Relaxed point defects in MgZnSeS (P3m1)

Each is one defect in a periodic cell, named by the atoms that it adds and removes. Nearby atoms may have rearranged, and its site needn't be the most stable one. Unless it was free, the lattice is the bulk crystal's, which may come from another functional.

One interstitial S atom (Mg12S13Se12Zn12, charge -1, atomic moments summing to 0.6 μB), loosely relaxed in r2SCAN:
49
Lattice="8.0324 0 -6.5272 -4.0162 6.9562 -6.5272 4.0162 6.9562 6.5272" pbc="T T T"
Se 3.867 6.837 -9.338
Se 5.987 10.575 -9.301
Se -0.037 6.893 -9.136
Se 6.096 3.587 -8.983
S 6.44 7.846 -7.641
Mg 4.316 6.939 -6.712
Mg 6.136 10.131 -6.686
Mg 7.958 13.81 -6.573
Mg 2.055 3.503 -6.474
Mg 0.062 6.951 -6.511
Mg 2.043 10.384 -6.467
Mg 6.04 3.396 -6.413
S -2.004 5.78 -5.928
S 2.164 5.853 -5.893
Mg 7.799 7.075 -5.896
S -0.055 9.323 -5.924
S 5.967 12.551 -5.911
S 4.011 2.218 -5.752
S 8.056 2.219 -5.815
S 4.015 9.222 -5.721
S 8.194 9.472 -5.461
S 5.921 5.546 -5.422
Zn -2.075 5.791 -3.601
Zn 2.129 5.777 -3.567
Zn -0.087 9.333 -3.6
Zn 5.916 12.657 -3.587
Zn 8.069 2.257 -3.464
Zn 4.018 2.256 -3.402
Zn 3.993 9.234 -3.419
Zn 5.94 5.687 -3.161
Zn 8.064 9.431 -3.196
Se 0.028 6.948 -3.044
Se 2.025 3.496 -2.645
Se 7.989 7.007 -2.582
Se 1.938 10.385 -2.629
Se 6.049 3.339 -2.5
Se 3.972 6.962 -2.483
Se 5.941 10.433 -2.516
Mg 1.934 3.534 -0.052
Mg 8.014 6.86 0.002
Mg 2.046 10.41 -0.048
Mg 3.959 6.982 0.079
S 1.883 5.874 0.668
S 5.968 5.767 0.759
S 4.046 9.311 0.778
Zn 1.954 5.884 3
Zn 5.991 5.766 3.108
Zn 3.991 9.323 3.112
Se 3.978 6.983 3.881

One interstitial Se atom (Mg12S12Se13Zn12, charge -2), loosely relaxed in r2SCAN:
49
Lattice="8.0324 0 -6.5272 -4.0162 6.9562 -6.5272 4.0162 6.9562 6.5272" pbc="T T T"
Zn 4.167 9.153 -9.812
Se 3.582 6.699 -9.391
Se -0.117 6.879 -9.061
Se 6.047 3.593 -9.03
Se 5.977 8.073 -8.101
Mg 4.154 6.976 -6.74
Mg 5.968 10.244 -6.744
Mg 1.954 10.422 -6.453
Mg 6.063 3.427 -6.441
Mg 0.067 6.929 -6.426
Mg 7.956 13.848 -6.39
S 2.175 5.76 -5.905
S 5.883 12.583 -5.927
S 4.038 2.247 -5.712
S 8.063 2.274 -5.704
S 6.074 5.697 -5.676
S -1.992 5.85 -5.692
S -0.051 9.271 -5.737
S 3.899 9.258 -5.672
S 8.076 9.372 -5.678
Zn 2.352 5.661 -3.589
Zn 5.69 12.545 -3.613
Zn 6.169 5.734 -3.395
Zn 3.909 9.21 -3.387
Zn 8.036 9.409 -3.386
Zn 4.098 2.23 -3.348
Zn 0.043 2.447 -3.343
Zn -2.003 6.003 -3.272
Zn -0.127 9.215 -3.33
Se 10.063 3.914 -2.846
Se 0.43 6.782 -2.845
Se 4.18 6.907 -2.562
Se 8.044 7.089 -2.575
Se 5.913 10.345 -2.566
Se 6.109 3.414 -2.511
Se 2.132 3.451 -2.539
Se 1.927 10.42 -2.506
Mg -0.13 7.083 -0.21
Mg 7.965 6.909 -0.017
Mg 3.992 7.02 -0.009
Mg 6.077 10.4 -0.005
Mg 1.984 3.555 0.098
Mg 2.021 10.499 0.089
S 1.927 5.964 0.62
S 5.94 5.803 0.817
S 4.047 9.326 0.823
Zn 2.022 6.136 2.938
Zn 5.892 5.791 3.177
Se 4 7.104 4.017

One interstitial Se atom (Mg12S12Se13Zn12, charge -1, atomic moments summing to 0.7 μB), loosely relaxed in r2SCAN:
49
Lattice="8.0324 0 -6.5272 -4.0162 6.9562 -6.5272 4.0162 6.9562 6.5272" pbc="T T T"
Zn 5.985 5.943 -9.852
Se 3.614 6.831 -9.335
Se -0.137 6.902 -9.073
Se 6.042 3.595 -9.032
Se 6.199 7.931 -8.146
Mg 4.189 6.917 -6.715
Mg 6.045 10.259 -6.719
Mg 6.038 3.424 -6.451
Mg 7.967 7.027 -6.534
Mg 1.988 10.4 -6.462
Mg 0.055 6.937 -6.448
Mg 7.97 13.849 -6.448
S 2.153 5.774 -5.865
S 5.923 12.602 -5.894
S 8.048 2.274 -5.761
S 3.983 9.224 -5.762
S 4.021 2.251 -5.727
S -1.994 5.847 -5.698
S -0.033 9.267 -5.731
S 8.11 9.365 -5.667
S 6.065 5.677 -5.633
Zn 2.373 5.64 -3.573
Zn 5.724 12.627 -3.579
Zn 3.956 9.255 -3.451
Zn 4.038 2.246 -3.379
Zn 8.049 2.291 -3.395
Zn 0.002 2.413 -3.376
Zn 6.102 5.76 -3.352
Zn -0.084 9.266 -3.356
Zn 8.029 9.446 -3.375
Se 9.974 3.816 -2.795
Se 0.414 6.818 -2.762
Se 4.125 6.97 -2.557
Se 7.991 7.118 -2.567
Se 5.925 10.405 -2.57
Se 6.024 3.44 -2.519
Se 2.075 3.457 -2.549
Se 1.956 10.435 -2.544
Mg 7.986 6.905 -0.009
Mg 4.005 7.006 0.012
Mg 6.063 10.407 -0.006
Mg 1.996 3.528 0.076
Mg 2.041 10.494 0.055
S 1.977 5.9 0.695
S 5.964 5.782 0.793
S 4.042 9.317 0.805
Zn 1.938 6.073 3.016
Zn 5.886 5.798 3.139
Se 3.961 7.059 3.983

One interstitial Mg atom (Mg13S12Se12Zn12, charge +1, atomic moments summing to 0.5 μB), relaxed in r2SCAN:
49
Lattice="8.0324 0 -6.5272 -4.0162 6.9562 -6.5272 4.0162 6.9562 6.5272" pbc="T T T"
Zn 6.034 5.44 -9.745
Se 0.07 6.988 -9.2
Se 4.075 6.975 -9.163
Se 5.992 10.357 -9.172
Se 6.023 3.163 -9.013
Mg 0.015 6.927 -6.658
Mg 5.985 10.401 -6.553
Mg 4.019 6.941 -6.544
Mg 7.999 6.972 -6.549
Mg 6.046 3.408 -6.448
Mg 1.907 10.415 -6.436
S 4.001 2.287 -5.8
S 1.991 5.799 -5.835
S 6.017 5.757 -5.794
S 3.96 9.266 -5.795
S 8.028 9.295 -5.798
S 6.007 12.729 -5.847
S 8.116 2.241 -5.668
S -2.031 5.927 -5.674
S -0.148 9.204 -5.679
Mg -2.031 8.107 -4.273
Zn 3.928 2.324 -3.485
Zn 1.967 5.83 -3.506
Zn 5.949 5.856 -3.455
Zn 7.984 9.181 -3.46
Zn 4.081 9.299 -3.457
Zn 6.071 12.75 -3.521
Zn 7.708 2.468 -3.221
Zn 0.275 9.453 -3.23
Se 1.934 3.5 -2.68
Se 8.01 6.875 -2.639
Se -0.072 7 -2.638
Se 3.948 7.005 -2.634
Se 6.077 10.456 -2.632
Se 5.746 3.609 -2.479
Se 2.243 10.601 -2.488
Mg 1.976 3.512 -0.135
Mg 8.001 6.927 -0.051
Mg 3.985 6.968 -0.043
Mg 6.026 10.428 -0.041
Mg 2.017 10.5 0.08
S 1.973 5.79 0.679
S 5.985 5.794 0.728
S 4.008 9.283 0.724
Zn 1.985 5.748 3.004
Zn 6.089 5.861 3.041
Zn 4.029 9.185 3.038
Se 4.018 6.873 3.848
Mg 3.955 6.927 6.392

One interstitial Zn atom (Mg12S12Se12Zn13, charge +2), relaxed in r2SCAN:
49
Lattice="8.0324 0 -6.5272 -4.0162 6.9562 -6.5272 4.0162 6.9562 6.5272" pbc="T T T"
Mg 4.006 6.964 -13.009
Se 6.018 3.396 -9.085
Se -0.015 6.976 -9.066
Se 3.999 6.955 -9.077
Se 6.031 10.475 -9.076
Zn 6.035 8.125 -8.846
Mg 5.993 3.473 -6.499
Mg -0.018 6.939 -6.483
Mg 2.015 10.444 -6.498
Mg 3.969 6.93 -6.423
Mg 8.065 6.922 -6.419
Mg 6.017 10.477 -6.42
S 8.022 2.33 -5.763
S -2.03 5.778 -5.766
S 1.972 5.758 -5.755
S 6.015 5.799 -5.769
S 0.008 9.261 -5.76
S 4.018 9.265 -5.765
S 8.014 9.262 -5.771
S 6.002 12.79 -5.753
S 3.999 2.322 -5.737
Zn 7.859 2.441 -3.491
Zn -2.014 5.588 -3.493
Zn 2.221 5.659 -3.487
Zn 0.192 9.377 -3.49
Zn 5.794 12.644 -3.484
Zn 4.001 2.313 -3.419
Zn 6.02 5.832 -3.437
Zn 4.046 9.271 -3.432
Zn 8.016 9.26 -3.438
Se 5.958 3.533 -2.555
Se 4.017 6.972 -2.571
Se 8.02 6.955 -2.571
Se 6.041 10.431 -2.572
Se 2.086 10.472 -2.553
Se 2.002 3.46 -2.54
Se 0.027 6.933 -2.548
Mg 2.015 3.467 0.043
Mg 4.043 6.954 0.022
Mg 8.003 6.979 0.021
Mg 2.009 10.404 0.03
Mg 6.003 10.396 0.021
S 2.045 5.779 0.776
S 6.029 5.793 0.785
S 4.006 9.256 0.789
Zn 2.032 6.062 3.045
Zn 6.024 5.821 3.102
Zn 4.041 9.266 3.107
Se 4.042 6.963 3.991

S in place of one Mg atom (Mg11S13Se12Zn12, charge +2), loosely relaxed in r2SCAN:
48
Lattice="8.0324 0 -6.5272 -4.0162 6.9562 -6.5272 4.0162 6.9562 6.5272" pbc="T T T"
Zn 3.999 9.208 -9.771
Se 5.999 3.488 -9.155
Se 6.024 10.426 -9.176
Se 4.038 6.922 -9.054
Se 0.006 6.995 -9.142
Mg 5.891 3.496 -6.606
Mg 0.056 6.991 -6.557
Mg 6.045 10.413 -6.582
Mg 4.036 6.961 -6.444
S 7.955 2.073 -5.844
S 3.964 2.335 -5.774
S 2.005 5.795 -5.772
S 6.056 5.759 -5.773
S 0.012 9.277 -5.775
S 4.03 9.319 -5.785
S 8.021 9.28 -5.788
S 6.035 12.852 -5.78
S -1.955 5.817 -5.728
Zn 0.006 2.455 -3.456
Zn 8 9.295 -3.465
Zn 4.002 2.356 -3.447
Zn -1.982 5.827 -3.375
Zn 2.016 5.83 -3.446
Zn 6.02 5.825 -3.444
Zn 9.925 5.781 -3.435
Zn 0.035 9.264 -3.446
Zn 4.015 9.303 -3.448
Zn 6.047 12.793 -3.343
Se 2.01 3.508 -2.586
Se 6.026 3.49 -2.63
Se 0.017 6.969 -2.593
Se 4.019 6.981 -2.614
Se 8.008 6.991 -2.586
Se 2.005 10.433 -2.57
Se 6.014 10.466 -2.626
S 11.975 7.016 -0.058
Mg 2.074 3.467 -0.036
Mg 6.024 3.485 -0.017
Mg 3.981 6.947 -0.032
Mg -0.003 6.961 -0.011
Mg 7.922 7.016 -0.023
Mg 1.996 10.415 0.007
Mg 5.984 10.452 -0.027
S 1.984 5.764 0.773
S 5.979 5.798 0.793
S 4.003 9.257 0.763
Zn 6.11 5.743 3.114
Se 3.989 7.011 3.939

S in place of one Mg atom (Mg11S13Se12Zn12, charge -2), relaxed in r2SCAN:
48
Lattice="8.0324 0 -6.5272 -4.0162 6.9562 -6.5272 4.0162 6.9562 6.5272" pbc="T T T"
Zn 4.184 9.002 -9.946
Se 5.993 3.357 -9.251
Se 0.012 6.876 -9.13
Se 6.072 10.365 -9.141
Se 3.998 6.744 -9.017
Mg 5.619 3.686 -6.766
Mg -0.108 6.898 -6.515
Mg 3.859 7.027 -6.499
Mg 6.049 10.436 -6.541
S 8.012 9.142 -5.852
S 3.925 2.258 -5.803
S 7.727 3.57 -5.781
S -2.053 5.747 -5.792
S 1.94 5.747 -5.75
S 5.862 5.951 -5.78
S 0.091 9.232 -5.772
S 4.005 9.31 -5.771
S 6.062 12.689 -5.804
S 8.5 1.601 -5.678
Zn -2.011 5.701 -3.533
Zn 6.047 5.66 -3.47
Zn 8.003 9.153 -3.531
Zn 6.008 12.67 -3.549
Zn 4.044 2.238 -3.438
Zn 2.001 5.704 -3.402
Zn 0.051 9.196 -3.423
Zn 4.003 9.218 -3.432
Se 8.054 6.846 -2.657
Se 6.096 3.333 -2.635
Se 2.034 3.388 -2.582
Se -0.01 6.858 -2.585
Se 4.036 6.878 -2.618
Se 6.029 10.341 -2.612
Se 2.029 10.395 -2.589
Mg 6.037 3.483 -0.056
Mg 2.031 3.397 0.044
Mg 0.029 6.771 0.011
Mg 8.148 6.869 -0.038
Mg 4.106 6.975 -0.033
Mg 1.958 10.437 0.027
Mg 5.951 10.401 -0.022
S 2.168 5.801 0.71
S 6.081 5.785 0.708
S 3.985 9.256 0.755
Zn 2.139 5.772 3.049
Zn 5.975 5.794 3.068
Zn 4.056 9.094 3.114
Se 4.047 6.874 4.01

S in place of one Mg atom (Mg11S13Se12Zn12, charge -4), relaxed in r2SCAN:
48
Lattice="8.0324 0 -6.5272 -4.0162 6.9562 -6.5272 4.0162 6.9562 6.5272" pbc="T T T"
Zn 4.054 9.325 -9.555
Se 5.955 3.543 -9.149
Se -0.046 6.913 -9.095
Se 4.001 6.951 -9.148
Se 6.177 10.368 -8.77
Mg 7.984 6.85 -6.603
Mg 3.962 6.973 -6.588
Mg 6.381 3.307 -6.468
Mg 2.1 3.452 -6.517
Mg -0.118 6.907 -6.475
Mg 1.909 10.398 -6.361
Mg 6.083 10.417 -6.255
S -2.086 5.743 -5.904
S 4.168 2.293 -5.807
S 1.988 5.816 -5.81
S 5.902 5.807 -5.848
S 8.105 9.145 -5.764
S -0.141 9.249 -5.713
S 3.981 9.236 -5.719
S 6.115 12.701 -5.71
S 8.168 3.742 -4.783
Zn -2.047 5.746 -3.658
Zn 4.021 2.265 -3.47
Zn 6.04 5.698 -3.492
Zn 5.977 12.746 -3.473
Zn 2.072 5.775 -3.431
Zn -0.064 9.21 -3.374
Zn 4.042 9.159 -3.356
Zn 8.092 9.213 -3.434
Se 2.023 3.431 -2.759
Zn -0.068 2.018 -2.704
Se -0.036 6.864 -2.681
Se 8.065 6.884 -2.671
Se 2.018 10.363 -2.656
Se 6.06 10.396 -2.613
Se 4.077 6.885 -2.54
Se 5.873 3.438 -2.368
S -0.057 1.563 -0.485
Mg 1.682 3.215 -0.086
Mg 8.29 6.914 -0.082
Mg 2.063 10.416 -0.018
S 2.033 5.735 0.258
Mg 4.093 6.977 0.376
S 6.254 5.773 0.624
S 4.091 9.358 0.592
Zn 1.682 5.388 2.64
Zn 6.053 5.726 2.979
Se 3.858 6.673 3.044

S in place of one Mg atom (Mg11S13Se12Zn12, charge +1, atomic moments summing to 0.7 μB), relaxed in r2SCAN:
48
Lattice="8.0324 0 -6.5272 -4.0162 6.9562 -6.5272 4.0162 6.9562 6.5272" pbc="T T T"
Zn 2.04 5.836 -9.853
Zn 4.01 9.223 -9.794
Se 6.031 3.486 -9.137
Se 4.064 6.927 -9.072
Se 0.013 6.982 -9.107
Se 6.031 10.44 -9.148
Mg 5.912 3.517 -6.58
Mg 6.062 10.433 -6.55
Mg 0.003 6.944 -6.511
Mg 4.033 6.971 -6.472
Mg 2.009 10.425 -6.528
S 7.937 2.244 -5.78
S 3.98 2.323 -5.762
S -1.963 5.773 -5.756
S 2.02 5.8 -5.771
S 6.043 5.788 -5.76
S 0.008 9.263 -5.771
S 4.041 9.313 -5.773
S 8.035 9.267 -5.778
S 5.968 12.807 -5.71
Zn -1.967 5.806 -3.466
Zn 4.008 2.334 -3.428
Zn 2.019 5.822 -3.44
Zn 6.042 5.81 -3.428
Zn 0.028 9.267 -3.437
Zn 4.032 9.287 -3.431
Zn 8.038 9.301 -3.448
Se 2.001 3.492 -2.601
Se 6.027 3.482 -2.604
Se 0.017 6.964 -2.595
Se 4.031 6.963 -2.605
Se 8.038 6.979 -2.588
Se 2.018 10.423 -2.587
Se 6.034 10.454 -2.604
S 11.663 7.239 -0.156
Mg 2.052 3.437 -0.041
Mg 3.987 6.934 -0.021
Mg -0.003 6.956 -0.017
Mg 7.946 6.99 -0.012
Mg 2.001 10.442 0.002
Mg 6 10.447 -0.01
S 1.981 5.745 0.739
S 4.007 9.254 0.723
S 5.989 5.784 0.782
Zn 4.017 9.354 3.034
Zn 1.952 5.794 3.064
Zn 6.11 5.753 3.115
Se 4.028 6.988 3.838

S in place of one Mg atom (Mg11S13Se12Zn12, charge -1, atomic moments summing to 0.7 μB), relaxed in r2SCAN:
48
Lattice="8.0324 0 -6.5272 -4.0162 6.9562 -6.5272 4.0162 6.9562 6.5272" pbc="T T T"
Zn 3.978 9.268 -9.721
Se 6.027 3.439 -9.146
Se 0.011 6.933 -9.114
Se 4.019 6.918 -9.138
Se 6.034 10.413 -9.067
Mg 5.828 3.508 -6.6
Mg 4.002 6.958 -6.559
Mg -0.029 6.923 -6.518
Mg 2.016 10.424 -6.462
Mg 6.044 10.474 -6.463
S 3.94 2.266 -5.777
S -1.907 5.675 -5.764
S 2.02 5.778 -5.801
S 5.979 5.788 -5.764
S 8.021 9.19 -5.778
S 4.028 9.252 -5.768
S 6.034 12.74 -5.799
S 0.035 9.24 -5.734
S 7.898 2.771 -5.527
Zn -1.99 5.773 -3.496
Zn 1.999 5.792 -3.47
Zn 6.005 12.736 -3.548
Zn 3.99 2.275 -3.432
Zn 6.009 5.788 -3.417
Zn 8.028 9.23 -3.445
Zn -0.003 9.254 -3.4
Zn 4.029 9.264 -3.424
Se 1.978 3.47 -2.661
Se 0.003 6.93 -2.581
Se 4 6.941 -2.594
Se 8.039 6.907 -2.622
Se 2.015 10.434 -2.621
Se 6.036 10.423 -2.603
Se 5.952 3.483 -2.523
Mg 2.017 3.302 -0.081
S 0.593 1.066 0.025
Mg 0.011 6.868 0.009
Mg 4.009 6.901 0.009
Mg 8.091 6.88 -0.009
Mg 1.964 10.396 -0.031
Mg 5.969 10.413 -0.018
S 2.028 5.689 0.702
S 6.038 5.788 0.737
S 3.979 9.228 0.689
Zn 2.03 5.748 3.048
Zn 4.013 9.191 3.022
Zn 6.013 5.828 3.08
Se 4.002 6.924 3.858

S in place of one Mg atom (Mg11S13Se12Zn12, charge -3, atomic moments summing to 0.7 μB), loosely relaxed in r2SCAN:
48
Lattice="8.0324 0 -6.5272 -4.0162 6.9562 -6.5272 4.0162 6.9562 6.5272" pbc="T T T"
Zn 4.012 9.242 -9.616
Se 5.91 3.563 -9.221
Se -0.012 6.933 -9.096
Se 3.989 6.907 -9.107
Se 6.102 10.38 -8.892
Mg 6.246 3.264 -6.622
Mg 7.981 6.825 -6.554
Mg 3.996 6.958 -6.55
Mg 2.066 3.454 -6.47
Mg -0.084 6.9 -6.485
Mg 1.939 10.388 -6.395
Mg 6.062 10.453 -6.34
S -2.076 5.786 -5.886
S 4.115 2.247 -5.842
S 5.916 5.748 -5.807
S 2.005 5.817 -5.784
S 8.054 9.151 -5.789
S -0.089 9.234 -5.717
S 4.003 9.241 -5.72
S 6.115 12.72 -5.728
S 8.085 3.337 -5.048
Zn -2.055 5.81 -3.637
Zn 4.089 2.268 -3.503
Zn 5.985 5.725 -3.458
Zn 8.033 9.215 -3.458
Zn 5.976 12.714 -3.483
Zn 2.1 5.849 -3.424
Zn -0.042 9.21 -3.371
Zn 4.03 9.18 -3.366
Zn -0.023 2.267 -3.113
Se 2.126 3.507 -2.767
Se 8.057 6.858 -2.693
Se -0.025 6.874 -2.631
Se 2.015 10.363 -2.592
Se 6.029 10.388 -2.564
Se 4.071 6.934 -2.464
Se 5.932 3.452 -2.409
S -0.02 1.595 -0.719
Mg 1.817 3.198 -0.175
Mg 8.231 6.863 -0.079
Mg 2.021 10.446 0.044
S 2.03 5.696 0.456
Mg 4.074 6.97 0.539
S 6.2 5.756 0.702
S 4.048 9.369 0.808
Zn 1.804 5.459 2.77
Zn 6.077 5.726 3.061
Se 3.91 6.723 3.318

S in place of one Zn atom (Mg12S13Se12Zn11, charge +2), loosely relaxed in r2SCAN:
48
Lattice="8.0324 0 -6.5272 -4.0162 6.9562 -6.5272 4.0162 6.9562 6.5272" pbc="T T T"
Se 6.026 3.495 -9.118
Se -0.033 6.935 -9.119
Se 4.006 6.944 -9.102
Se 6.054 10.451 -9.114
Mg 5.958 3.502 -6.548
Mg -0.003 6.932 -6.532
Mg 4.002 6.957 -6.413
Mg 2.011 10.43 -6.425
Mg 6.018 10.426 -6.412
S 4.003 2.307 -5.786
S 8.033 2.322 -5.824
S -2.012 5.79 -5.774
S 1.997 5.782 -5.777
S 6.03 5.795 -5.79
S -0.004 9.251 -5.785
S 4.013 9.272 -5.751
S 8.036 9.275 -5.783
S 6.004 12.764 -5.788
Zn 3.951 2.232 -3.487
Zn -1.923 5.784 -3.47
Zn 6.051 5.879 -3.477
Zn 0.099 9.192 -3.477
Zn 8.038 9.309 -3.455
Zn 5.927 12.738 -3.477
S 8.071 2.345 -3.395
Zn 2.026 5.779 -3.448
Zn 4.019 9.275 -3.406
Se 2.041 3.468 -2.589
Se 6 3.48 -2.585
Se 0.022 6.939 -2.585
Se 4.024 6.938 -2.602
Se 8.026 6.988 -2.598
Se 1.994 10.44 -2.593
Se 6.041 10.465 -2.599
Mg 2.068 3.512 -0.02
Mg 0.003 6.963 -0.001
Mg 4.008 6.964 -0.006
Mg 8.005 6.953 -0.014
Mg 2.013 10.425 0.004
Mg 6.01 10.428 -0.004
Mg 0 13.845 -0.017
S 2.003 5.798 0.749
S 6.007 5.797 0.741
S 4.014 9.272 0.755
Zn 1.988 5.922 3.048
Zn 5.995 5.789 3.068
Zn 4.021 9.292 3.075
Se 4.009 6.966 3.938

Se in place of one Mg atom (Mg11S12Se13Zn12, charge +2), relaxed in r2SCAN:
48
Lattice="8.0324 0 -6.5272 -4.0162 6.9562 -6.5272 4.0162 6.9562 6.5272" pbc="T T T"
Se 6.001 3.476 -9.158
Se 6.036 10.397 -9.151
Se 4.018 6.93 -9.086
Se 0.013 6.967 -9.149
Mg 5.94 3.494 -6.585
Mg 0.073 6.988 -6.574
Mg 6.023 10.337 -6.573
Mg 4.015 6.932 -6.472
Mg 2.008 10.418 -6.544
S 4.001 2.309 -5.785
S 8.02 2.283 -5.771
S -1.983 5.787 -5.765
S 1.993 5.765 -5.769
S 6.042 5.768 -5.778
S 0.008 9.262 -5.778
S 4.007 9.269 -5.778
S 8.025 9.252 -5.78
S 5.992 12.727 -5.765
Zn 4.029 2.335 -3.462
Zn 0.029 9.243 -3.454
Zn 8.004 9.257 -3.456
Zn 0.019 2.451 -3.45
Zn 9.924 5.726 -3.438
Zn 2.032 5.794 -3.438
Zn 6.025 5.783 -3.448
Zn 4.031 9.243 -3.448
Zn 2.126 12.653 -3.443
Zn 8.02 2.274 -3.318
Zn -2 5.823 -3.348
Zn 6.045 12.734 -3.345
Se 2.032 3.476 -2.587
Se 6.029 3.47 -2.612
Se 0.022 6.942 -2.605
Se 4.03 6.939 -2.602
Se 8.019 6.952 -2.587
Se 2.019 10.395 -2.584
Se 6.017 10.418 -2.61
Mg 2.079 3.491 -0.027
Mg -0.001 6.938 -0.014
Mg 4.003 6.935 -0.029
Mg 7.947 6.982 -0.024
Mg 2.001 10.346 -0.019
Mg 6.011 10.419 -0.018
S 2.004 5.781 0.778
S 5.996 5.776 0.777
S 4.018 9.243 0.773
Se 4.024 6.954 3.925
Se 4.007 6.948 6.476

Se in place of one Mg atom (Mg11S12Se13Zn12, charge -2), loosely relaxed in r2SCAN:
48
Lattice="8.0324 0 -6.5272 -4.0162 6.9562 -6.5272 4.0162 6.9562 6.5272" pbc="T T T"
Se 6.015 3.479 -9.121
Se -0.023 7.019 -9.149
Se 4.044 6.994 -9.127
Se 6.041 10.452 -9.109
Mg 4.078 6.977 -6.567
Mg 0.123 7.091 -6.609
Mg 6.055 3.384 -6.528
Mg 6.193 10.449 -6.505
Se 8.085 12.588 -5.939
S 8.032 2.298 -5.81
S 3.933 2.382 -5.797
S 5.996 5.717 -5.78
S 2.073 5.859 -5.798
S 4.067 9.269 -5.793
S 0.057 9.359 -5.793
S 8.009 9.024 -5.741
S 5.562 12.606 -5.685
S -1.507 5.677 -5.649
Zn 8.077 2.351 -3.553
Zn 4.002 2.369 -3.451
Zn 2.022 5.841 -3.458
Zn 4.033 9.324 -3.458
Zn 6.037 12.797 -3.45
Zn -1.967 5.804 -3.409
Zn 6.029 5.796 -3.44
Zn 0.02 9.343 -3.442
Zn 8.037 9.28 -3.43
Se 1.975 3.515 -2.655
Se 6.042 3.48 -2.6
Se 8.04 6.941 -2.63
Se 0.051 7.016 -2.566
Se 4.03 6.989 -2.614
Se 2.025 10.496 -2.617
Se 6.04 10.464 -2.585
Mg 7.905 7.052 -0.076
Mg 1.956 3.398 -0.036
Mg 6.107 3.538 -0.006
Mg 0.004 6.779 -0.004
Mg 3.94 6.976 -0.006
Mg 1.754 10.511 -0.001
Mg 5.919 10.495 -0.002
S 3.9 9.302 0.635
S 2.021 5.709 0.743
S 5.949 5.849 0.723
Zn 3.976 9.255 2.963
Zn 2.119 5.832 3.101
Zn 5.927 5.894 3.083
Se 4.005 7.064 3.9

Se in place of one Mg atom (Mg11S12Se13Zn12, charge -4), loosely relaxed in r2SCAN:
48
Lattice="8.0324 0 -6.5272 -4.0162 6.9562 -6.5272 4.0162 6.9562 6.5272" pbc="T T T"
Zn 4.061 9.307 -9.564
Se 5.936 3.57 -9.163
Se -0.058 6.93 -9.08
Se 3.98 6.945 -9.124
Se 6.153 10.357 -8.758
Mg 7.951 6.884 -6.632
Mg 3.968 6.973 -6.568
Mg 6.372 3.335 -6.499
Mg -0.125 6.947 -6.466
Mg 2.079 3.449 -6.425
Mg 1.937 10.414 -6.371
Mg 6.074 10.415 -6.251
S -2.062 5.733 -5.893
S 4.175 2.298 -5.811
S 1.978 5.836 -5.807
S 5.907 5.808 -5.819
S 3.985 9.234 -5.69
S 8.089 9.153 -5.738
S -0.124 9.294 -5.714
S 6.119 12.679 -5.65
S 8.197 3.687 -4.823
Zn -2.085 5.763 -3.647
Zn 4.051 2.272 -3.476
Zn 6.045 5.732 -3.456
Zn 2.072 5.801 -3.429
Zn -0.069 9.236 -3.368
Zn 8.078 9.225 -3.403
Zn 5.95 12.719 -3.415
Zn 4.048 9.16 -3.335
Se 2.058 3.46 -2.801
Se -0.052 6.884 -2.701
Se 8.09 6.882 -2.674
Se 2.031 10.35 -2.613
Se 4.077 6.897 -2.509
Se 6.043 10.381 -2.531
Se 5.903 3.451 -2.381
Se -0.057 1.477 -0.625
Mg 1.715 3.248 -0.145
Mg 8.344 6.922 -0.088
Mg 2.061 10.403 0.028
S 1.992 5.762 0.197
Mg 4.098 6.922 0.386
S 6.299 5.782 0.625
S 4.071 9.322 0.756
Zn 1.647 5.359 2.584
Zn 6.066 5.707 2.985
Se 3.838 6.553 3.006
Zn 3.937 9.005 3.523

Se in place of one Mg atom (Mg11S12Se13Zn12, charge +1, atomic moments summing to 0.7 μB), loosely relaxed in r2SCAN:
48
Lattice="8.0324 0 -6.5272 -4.0162 6.9562 -6.5272 4.0162 6.9562 6.5272" pbc="T T T"
Zn 4.037 9.234 -9.855
Se 6.034 3.467 -9.128
Se 4.043 6.922 -9.111
Se 0.029 6.956 -9.108
Se 6.058 10.413 -9.127
Mg 5.968 3.513 -6.553
Mg 0.005 6.933 -6.516
Mg 4.01 6.937 -6.511
Mg 6.045 10.33 -6.55
Mg 2.017 10.415 -6.532
S 4.022 2.294 -5.774
S -1.986 5.765 -5.764
S 2.01 5.769 -5.772
S 6.027 5.797 -5.764
S 0.022 9.249 -5.781
S 8.05 9.233 -5.771
S 4.015 9.257 -5.778
S 8.038 2.414 -5.732
S 5.902 12.656 -5.711
Zn -1.98 5.789 -3.457
Zn 0.026 9.238 -3.455
Zn 4.045 2.307 -3.443
Zn 2.037 5.79 -3.439
Zn 6.043 5.783 -3.432
Zn 4.039 9.25 -3.444
Zn 8.054 9.252 -3.442
Zn 2.14 12.656 -3.416
Zn 6.051 12.721 -3.332
Se 2.035 3.46 -2.605
Se 6.044 3.464 -2.598
Se 0.022 6.933 -2.606
Se 4.038 6.939 -2.598
Se 8.042 6.943 -2.576
Se 2.023 10.383 -2.583
Se 6.044 10.394 -2.591
Se 11.627 7.185 -0.211
Mg 2.092 3.474 -0.041
Mg 0 6.929 -0.022
Mg 3.996 6.939 -0.02
Mg 7.95 6.95 -0.002
Mg 2.004 10.415 0.004
Mg 6.027 10.414 0.002
S 4.019 9.249 0.747
S 2.001 5.768 0.756
S 5.982 5.77 0.788
Zn 1.941 5.747 3.075
Zn 4.032 9.357 3.058
Se 4.05 6.938 3.824
